Relaxed structures: P21/m MoTe2(001) on Fm-3m Ir(111)

2 cells of MoTe2(001) on 7 of Ir(111), with [1-10] along [2-31]; the film is strained by +2.5% and −1.9% in the plane and −0.6% along its normal. The learned potential PET-MAD placed the film on the substrate, for up to three pairs of terminations. DFT then relaxed up to 6 Å on each side of the interface, with the rest of the substrate held and the rest of the film rigid, and the same atoms of each slab alone.

The interface (42 Ir, 8 Mo and 16 Te atoms), relaxed in r2SCAN+rVV10:
66
Lattice="-1.355 7.0409 0 -5.4201 -4.694 0 0 0 38.4" pbc="T T F"
Ir -5.416 -1.566 7.101
Ir -2.706 -1.566 7.101
Ir -4.061 0.781 7.101
Ir -1.351 0.781 7.101
Ir -5.416 3.128 7.101
Ir -2.706 3.128 7.101
Ir -1.351 5.475 7.101
Ir -5.417 -3.131 9.266
Ir -4.062 -0.784 9.266
Ir -1.352 -0.784 9.266
Ir -5.417 1.563 9.266
Ir -2.707 1.563 9.266
Ir -4.062 3.91 9.266
Ir -1.352 3.91 9.266
Ir -4.065 -2.347 11.467
Ir -5.42 0 11.467
Ir -2.71 0 11.467
Ir 0 0 11.467
Ir -4.065 2.347 11.467
Ir -1.355 2.347 11.467
Ir -2.71 4.694 11.467
Ir -5.411 -1.564 13.69
Ir -2.705 -1.565 13.694
Ir -4.057 0.786 13.7
Ir -1.353 0.782 13.687
Ir -5.421 3.135 13.691
Ir -2.706 3.132 13.688
Ir -1.35 5.474 13.697
Ir -5.427 -3.125 15.903
Ir -4.04 -0.784 15.928
Ir -1.357 -0.795 15.909
Ir -5.417 1.573 15.874
Ir -2.711 1.561 15.899
Ir -4.088 3.917 15.904
Ir -1.348 3.909 15.88
Ir -5.409 -0.016 18.024
Ir -4.068 2.345 18.049
Ir -0.004 0.005 18.054
Ir -1.354 2.349 18.069
Ir -2.729 4.688 18.067
Ir -4.097 -2.328 18.214
Ir -2.665 -0.01 18.183
Te -5.404 1.43 20.221
Te -2.457 3.604 20.454
Te -2.105 0.158 20.848
Te -4.558 -2.133 20.868
Mo -3.719 1.932 22.229
Mo -6.088 -0.168 22.251
Mo -6.449 2.615 22.376
Mo -3.596 4.91 22.483
Te -1.284 2.167 23.679
Te -3.876 -0.269 23.866
Te -4.688 3.297 24.348
Te -1.874 5.687 24.385
Te -5.567 -1.077 27.332
Te -2.857 1.27 27.332
Te -6.228 2.426 27.939
Te -3.518 4.773 27.939
Mo -4.625 0.568 29.273
Mo -1.914 2.915 29.273
Mo -4.509 -2.294 29.484
Mo -1.799 0.053 29.484
Te -4.255 2.886 30.854
Te -1.545 5.233 30.854
Te -3.558 -0.651 31.427
Te -0.848 1.696 31.427

The strained slab of P21/m MoTe2(001) alone (8 Mo and 16 Te atoms), relaxed in r2SCAN+rVV10:
24
Lattice="-1.355 7.0409 0 -5.4201 -4.694 0 0 0 24" pbc="T T F"
Te -5.449 1.523 6.378
Te -2.743 3.873 6.373
Te -4.804 -1.962 6.958
Te -2.089 0.383 6.965
Mo -3.699 2.245 8.314
Mo -0.997 4.59 8.311
Mo -5.152 -4.283 8.532
Mo -2.453 -1.943 8.532
Te -4.064 -0.077 9.865
Te -1.348 2.269 9.87
Te -4.762 3.471 10.477
Te -2.057 5.824 10.469
Te -5.611 -1.024 13.401
Te -2.901 1.323 13.401
Te -6.272 2.478 14.007
Te -3.562 4.825 14.007
Mo -4.668 0.62 15.342
Mo -1.958 2.967 15.342
Mo -4.553 -2.242 15.553
Mo -1.843 0.105 15.553
Te -4.299 2.938 16.923
Te -1.589 5.285 16.923
Te -3.602 -0.599 17.496
Te -0.892 1.748 17.496

The interface (42 Ir, 8 Mo and 16 Te atoms), relaxed in r2SCAN+rVV10:
66
Lattice="-1.355 7.0409 0 -5.4201 -4.694 0 0 0 38.4" pbc="T T F"
Ir -5.416 -1.566 7.091
Ir -2.706 -1.566 7.091
Ir -4.061 0.781 7.091
Ir -1.351 0.781 7.091
Ir -5.416 3.128 7.091
Ir -2.706 3.128 7.091
Ir -1.351 5.475 7.091
Ir -5.417 -3.131 9.255
Ir -4.062 -0.784 9.255
Ir -1.352 -0.784 9.255
Ir -5.417 1.563 9.255
Ir -2.707 1.563 9.255
Ir -4.062 3.91 9.255
Ir -1.352 3.91 9.255
Ir -4.065 -2.347 11.457
Ir -5.42 0 11.457
Ir -2.71 0 11.457
Ir 0 0 11.457
Ir -4.065 2.347 11.457
Ir -1.355 2.347 11.457
Ir -2.71 4.694 11.457
Ir -5.42 -1.56 13.681
Ir -2.705 -1.563 13.677
Ir -4.059 0.782 13.684
Ir -1.349 0.779 13.687
Ir -5.411 3.132 13.69
Ir -2.707 3.128 13.676
Ir -1.345 5.476 13.68
Ir -5.416 -3.123 15.864
Ir -4.085 -0.779 15.893
Ir -1.346 -0.787 15.869
Ir -2.71 1.55 15.899
Ir -5.394 1.56 15.918
Ir -4.064 3.906 15.888
Ir -1.36 3.914 15.893
Ir -4.066 -2.352 18.039
Ir -6.762 2.328 18.013
Ir -1.357 2.349 18.044
Ir -2.727 -0.009 18.056
Ir -2.706 4.694 18.059
Ir -5.449 0.016 18.204
Ir -4.017 2.334 18.172
Te -5.394 -3.271 20.211
Te -2.446 -1.101 20.44
Te -3.447 2.494 20.838
Te -5.901 0.204 20.859
Mo -3.705 -2.773 22.215
Mo -0.655 -0.18 22.236
Mo -1.015 2.604 22.371
Mo -3.585 0.202 22.475
Te -2.626 4.502 23.669
Te -5.22 2.068 23.851
Te -4.663 -1.421 24.341
Te -1.853 0.968 24.376
Te -6.423 0.706 27.338
Te -3.713 3.053 27.338
Te -5.722 -2.85 27.938
Te -3.012 -0.503 27.938
Mo -5.472 2.34 29.283
Mo -2.762 4.687 29.283
Mo -5.362 -0.527 29.486
Mo -2.652 1.82 29.486
Te -3.755 -2.382 30.864
Te -1.045 -0.035 30.864
Te -4.413 1.116 31.433
Te -1.703 3.463 31.433

The strained slab of P21/m MoTe2(001) alone (8 Mo and 16 Te atoms), relaxed in r2SCAN+rVV10:
24
Lattice="-1.355 7.0409 0 -5.4201 -4.694 0 0 0 25.6" pbc="T T F"
Te -5.191 -3.464 7.177
Te -2.485 -1.114 7.172
Te -5.896 0.086 7.759
Te -3.181 2.432 7.765
Mo -3.438 -2.746 9.111
Mo -0.736 -0.402 9.108
Mo -3.546 0.109 9.334
Mo -0.825 2.462 9.335
Te -5.159 1.976 10.662
Te -2.443 4.322 10.668
Te -4.49 -1.53 11.277
Te -1.786 0.823 11.27
Te -6.333 0.607 14.206
Te -3.623 2.954 14.206
Te -5.632 -2.95 14.806
Te -2.922 -0.603 14.806
Mo -5.382 2.24 16.151
Mo -2.672 4.587 16.151
Mo -5.272 -0.627 16.354
Mo -2.562 1.72 16.354
Te -3.665 -2.481 17.732
Te -0.955 -0.134 17.732
Te -4.323 1.017 18.301
Te -1.613 3.364 18.301
